Relaxed structures from a DFT study of MoO(CH3)Cl adsorbed on Mo(110)

They can include metastable forms and reference structures, such as a clean host or a free molecule. Learned potentials proposed many of the starting structures, and made any amorphous part.

A slab (CClH3Mo65O), relaxed in rev-vdW-DF2 with the first 32 atoms held:
71
Lattice="10.9074 0 0 -3.6358 10.2836 0 0 0 25" pbc="T T F"
Mo 0 0 6
Mo 2.727 0 6
Mo 5.454 0 6
Mo 8.181 0 6
Mo -0.909 2.571 6
Mo 1.818 2.571 6
Mo 4.545 2.571 6
Mo 7.272 2.571 6
Mo -1.818 5.142 6
Mo 0.909 5.142 6
Mo 3.636 5.142 6
Mo 6.363 5.142 6
Mo -2.727 7.713 6
Mo 0 7.713 6
Mo 2.727 7.713 6
Mo 5.454 7.713 6
Mo 0.909 1.285 8.226
Mo 3.636 1.285 8.226
Mo 6.363 1.285 8.226
Mo 9.089 1.285 8.226
Mo 0 3.856 8.226
Mo 2.727 3.856 8.226
Mo 5.454 3.856 8.226
Mo 8.181 3.856 8.226
Mo -0.909 6.427 8.226
Mo 1.818 6.427 8.226
Mo 4.545 6.427 8.226
Mo 7.272 6.427 8.226
Mo -1.818 8.998 8.226
Mo 0.909 8.998 8.226
Mo 3.636 8.998 8.226
Mo 6.363 8.998 8.226
Mo 0.926 5.112 10.442
Mo 9.061 5.129 10.438
Mo 0.038 7.756 10.417
Mo 2.727 0 10.489
Mo 5.473 0.01 10.458
Mo 8.184 0.001 10.466
Mo 10.895 0.012 10.455
Mo 1.799 2.562 10.452
Mo 4.531 2.565 10.485
Mo 7.27 2.559 10.457
Mo 9.979 2.581 10.487
Mo 3.643 5.137 10.466
Mo 6.355 5.116 10.457
Mo -2.706 7.729 10.476
Mo 2.736 7.721 10.463
Mo 5.451 7.732 10.454
Mo -0.773 6.392 12.533
Mo 0.904 1.278 12.629
Mo 3.634 1.25 12.579
Mo 6.364 1.271 12.616
Mo 9.089 1.288 12.59
Mo 5.542 3.778 12.6
Mo 0.063 3.868 12.619
Mo 1.893 6.394 12.581
Mo 7.206 6.468 12.626
Mo 3.583 8.977 12.612
Mo 6.339 9.005 12.636
Mo 2.689 3.871 12.662
Mo 4.485 6.449 12.667
Mo 0.857 8.935 12.693
Mo -1.94 9.037 12.673
Mo 8.212 3.948 12.829
O -0.732 8 13.949
Cl 4.273 4.676 14.546
Mo -2.133 6.232 14.466
H 7.995 3.277 14.823
C 8.196 4.305 15.278
H 7.281 4.487 15.869
H 9.046 4.104 15.96

A slab (CClH3Mo65O), relaxed in rev-vdW-DF2 with the first 32 atoms held:
71
Lattice="10.9074 0 0 -3.6358 10.2836 0 0 0 25" pbc="T T F"
Mo 0 0 6
Mo 2.727 0 6
Mo 5.454 0 6
Mo 8.181 0 6
Mo -0.909 2.571 6
Mo 1.818 2.571 6
Mo 4.545 2.571 6
Mo 7.272 2.571 6
Mo -1.818 5.142 6
Mo 0.909 5.142 6
Mo 3.636 5.142 6
Mo 6.363 5.142 6
Mo -2.727 7.713 6
Mo 0 7.713 6
Mo 2.727 7.713 6
Mo 5.454 7.713 6
Mo 0.909 1.285 8.226
Mo 3.636 1.285 8.226
Mo 6.363 1.285 8.226
Mo 9.089 1.285 8.226
Mo 0 3.856 8.226
Mo 2.727 3.856 8.226
Mo 5.454 3.856 8.226
Mo 8.181 3.856 8.226
Mo -0.909 6.427 8.226
Mo 1.818 6.427 8.226
Mo 4.545 6.427 8.226
Mo 7.272 6.427 8.226
Mo -1.818 8.998 8.226
Mo 0.909 8.998 8.226
Mo 3.636 8.998 8.226
Mo 6.363 8.998 8.226
Mo 3.655 5.146 10.449
Mo 0.941 5.157 10.442
Mo 5.466 7.697 10.449
Mo 4.537 10.242 10.425
Mo 2.725 0.005 10.462
Mo 5.445 0.006 10.461
Mo -0.911 2.586 10.476
Mo 1.82 2.577 10.475
Mo 4.542 2.583 10.456
Mo 7.263 2.571 10.455
Mo -1.802 5.136 10.482
Mo 6.378 5.133 10.475
Mo -0.004 7.711 10.453
Mo 2.728 7.71 10.467
Mo 8.169 7.712 10.472
Mo 7.261 10.273 10.48
Mo 3.648 1.238 12.602
Mo 6.335 1.285 12.607
Mo 8.967 1.27 12.573
Mo 2.744 3.8 12.644
Mo 5.423 3.858 12.587
Mo -0.894 6.435 12.607
Mo 1.82 6.424 12.563
Mo 4.57 6.446 12.607
Mo 7.255 6.512 12.594
Mo -1.724 8.955 12.592
Mo 0.922 8.984 12.623
Mo 3.651 8.98 12.561
Mo 0.966 1.197 12.704
Mo -0.018 3.903 12.668
Mo 6.406 9.039 12.713
Mo 8.17 3.869 12.802
O 10.347 0.493 13.972
Mo 9.725 2.567 14.467
H 7.47 4.544 14.662
Cl 1.369 3.076 14.793
C 8.242 3.933 15.261
H 7.6 3.318 15.918
H 8.746 4.712 15.856

A slab (CClH3Mo65O), relaxed in rev-vdW-DF2 with the first 32 atoms held:
71
Lattice="10.9074 0 0 -3.6358 10.2836 0 0 0 25" pbc="T T F"
Mo 0 0 6
Mo 2.727 0 6
Mo 5.454 0 6
Mo 8.181 0 6
Mo -0.909 2.571 6
Mo 1.818 2.571 6
Mo 4.545 2.571 6
Mo 7.272 2.571 6
Mo -1.818 5.142 6
Mo 0.909 5.142 6
Mo 3.636 5.142 6
Mo 6.363 5.142 6
Mo -2.727 7.713 6
Mo 0 7.713 6
Mo 2.727 7.713 6
Mo 5.454 7.713 6
Mo 0.909 1.285 8.226
Mo 3.636 1.285 8.226
Mo 6.363 1.285 8.226
Mo 9.089 1.285 8.226
Mo 0 3.856 8.226
Mo 2.727 3.856 8.226
Mo 5.454 3.856 8.226
Mo 8.181 3.856 8.226
Mo -0.909 6.427 8.226
Mo 1.818 6.427 8.226
Mo 4.545 6.427 8.226
Mo 7.272 6.427 8.226
Mo -1.818 8.998 8.226
Mo 0.909 8.998 8.226
Mo 3.636 8.998 8.226
Mo 6.363 8.998 8.226
Mo 7.248 2.546 10.444
Mo 9.982 2.554 10.448
Mo 2.745 7.724 10.439
Mo 0.023 7.753 10.416
Mo 2.721 0.023 10.459
Mo 5.457 0.007 10.469
Mo 1.809 2.578 10.472
Mo 4.53 2.584 10.48
Mo 3.62 5.145 10.467
Mo 6.368 5.135 10.491
Mo 9.085 5.117 10.455
Mo 0.899 5.166 10.465
Mo -2.712 7.713 10.482
Mo 5.464 7.706 10.457
Mo -3.63 10.281 10.465
Mo 4.55 10.274 10.465
Mo 0.943 9.008 12.542
Mo 0.909 1.242 12.607
Mo 3.618 1.286 12.61
Mo 6.375 1.282 12.582
Mo 9.082 1.284 12.616
Mo 8.21 3.772 12.644
Mo 5.382 3.86 12.626
Mo 1.839 6.435 12.627
Mo 4.522 6.438 12.594
Mo -0.876 6.571 12.617
Mo 6.369 8.945 12.609
Mo 3.643 8.988 12.606
Mo -0.009 3.838 12.683
Mo 2.762 3.813 12.662
Mo 7.185 6.384 12.72
Mo -1.886 9.018 12.681
O 7.522 5.028 14.216
Mo -1.376 5.101 14.432
Cl 1.315 4.876 14.693
C -1.196 7.649 14.662
H -1.81 8.613 14.727
H -0.224 7.891 15.12
H -1.794 7.088 15.432

A slab (CClH3Mo65O), relaxed in rev-vdW-DF2 with the first 32 atoms held:
71
Lattice="10.9074 0 0 -3.6358 10.2836 0 0 0 25" pbc="T T F"
Mo 0 0 6
Mo 2.727 0 6
Mo 5.454 0 6
Mo 8.181 0 6
Mo -0.909 2.571 6
Mo 1.818 2.571 6
Mo 4.545 2.571 6
Mo 7.272 2.571 6
Mo -1.818 5.142 6
Mo 0.909 5.142 6
Mo 3.636 5.142 6
Mo 6.363 5.142 6
Mo -2.727 7.713 6
Mo 0 7.713 6
Mo 2.727 7.713 6
Mo 5.454 7.713 6
Mo 0.909 1.285 8.226
Mo 3.636 1.285 8.226
Mo 6.363 1.285 8.226
Mo 9.089 1.285 8.226
Mo 0 3.856 8.226
Mo 2.727 3.856 8.226
Mo 5.454 3.856 8.226
Mo 8.181 3.856 8.226
Mo -0.909 6.427 8.226
Mo 1.818 6.427 8.226
Mo 4.545 6.427 8.226
Mo 7.272 6.427 8.226
Mo -1.818 8.998 8.226
Mo 0.909 8.998 8.226
Mo 3.636 8.998 8.226
Mo 6.363 8.998 8.226
Mo 7.291 2.59 10.43
Mo -0.011 7.699 10.449
Mo 2.691 7.673 10.417
Mo 8.189 0.033 10.478
Mo -0.9 2.578 10.466
Mo 1.816 2.563 10.461
Mo 4.548 2.56 10.471
Mo 0.902 5.125 10.472
Mo 3.64 5.128 10.453
Mo 6.364 5.149 10.451
Mo -1.818 5.15 10.469
Mo 5.455 7.708 10.459
Mo 8.174 7.723 10.463
Mo -0.894 10.273 10.479
Mo 1.82 10.252 10.475
Mo 7.262 10.281 10.49
Mo 0.958 1.281 12.596
Mo 2.741 3.832 12.614
Mo 8.188 3.843 12.579
Mo 0.007 3.859 12.599
Mo 5.449 3.909 12.603
Mo 1.82 6.43 12.56
Mo 4.581 6.353 12.626
Mo -0.887 6.471 12.596
Mo 7.267 6.463 12.613
Mo 3.653 8.852 12.567
Mo -1.797 9.005 12.607
Mo 3.582 1.348 12.67
Mo 9.018 1.314 12.685
Mo 6.35 1.372 12.659
Mo 0.933 9.033 12.721
Mo 6.431 8.979 12.696
O 4.993 0.386 13.939
Mo 3.372 10.057 14.556
Cl 5.781 10.256 14.911
H 1.194 8.6 15.735
C 2.212 8.937 15.98
H 2.809 8.073 16.315
H 2.135 9.681 16.801

A slab (CClH3Mo65O), relaxed in rev-vdW-DF2 with the first 32 atoms held:
71
Lattice="10.9074 0 0 -3.6358 10.2836 0 0 0 25" pbc="T T F"
Mo 0 0 6
Mo 2.727 0 6
Mo 5.454 0 6
Mo 8.181 0 6
Mo -0.909 2.571 6
Mo 1.818 2.571 6
Mo 4.545 2.571 6
Mo 7.272 2.571 6
Mo -1.818 5.142 6
Mo 0.909 5.142 6
Mo 3.636 5.142 6
Mo 6.363 5.142 6
Mo -2.727 7.713 6
Mo 0 7.713 6
Mo 2.727 7.713 6
Mo 5.454 7.713 6
Mo 0.909 1.285 8.226
Mo 3.636 1.285 8.226
Mo 6.363 1.285 8.226
Mo 9.089 1.285 8.226
Mo 0 3.856 8.226
Mo 2.727 3.856 8.226
Mo 5.454 3.856 8.226
Mo 8.181 3.856 8.226
Mo -0.909 6.427 8.226
Mo 1.818 6.427 8.226
Mo 4.545 6.427 8.226
Mo 7.272 6.427 8.226
Mo -1.818 8.998 8.226
Mo 0.909 8.998 8.226
Mo 3.636 8.998 8.226
Mo 6.363 8.998 8.226
Mo 0.008 0.043 10.433
Mo 2.73 0 10.449
Mo -0.004 7.71 10.444
Mo 2.712 7.673 10.443
Mo 5.442 7.708 10.447
Mo 5.452 0.005 10.455
Mo 8.217 0.009 10.467
Mo -0.911 2.589 10.471
Mo 1.825 2.561 10.457
Mo 4.542 2.579 10.452
Mo 7.284 2.566 10.48
Mo 0.906 5.126 10.49
Mo 3.619 5.135 10.466
Mo 9.086 5.142 10.454
Mo 6.347 5.156 10.488
Mo 8.177 7.703 10.459
Mo 0.901 1.277 12.583
Mo 3.642 1.313 12.615
Mo 6.288 1.303 12.605
Mo -0.038 3.837 12.58
Mo 5.507 3.828 12.608
Mo 2.806 3.858 12.63
Mo 8.149 3.867 12.609
Mo -0.942 6.418 12.61
Mo 1.753 6.49 12.619
Mo -1.744 8.996 12.596
Mo 0.859 9.007 12.622
Mo 3.539 9.034 12.6
Mo 6.469 8.958 12.611
Mo 7.328 6.386 12.683
Mo 4.579 6.467 12.736
Mo 9.124 1.165 12.803
O 5.992 7.397 14
Mo 4.995 9.361 14.478
Cl 2.961 5.524 14.572
H 8.743 2.107 14.655
C 8.529 1.12 15.206
H 7.544 1.323 15.659
H 9.305 1.122 15.995
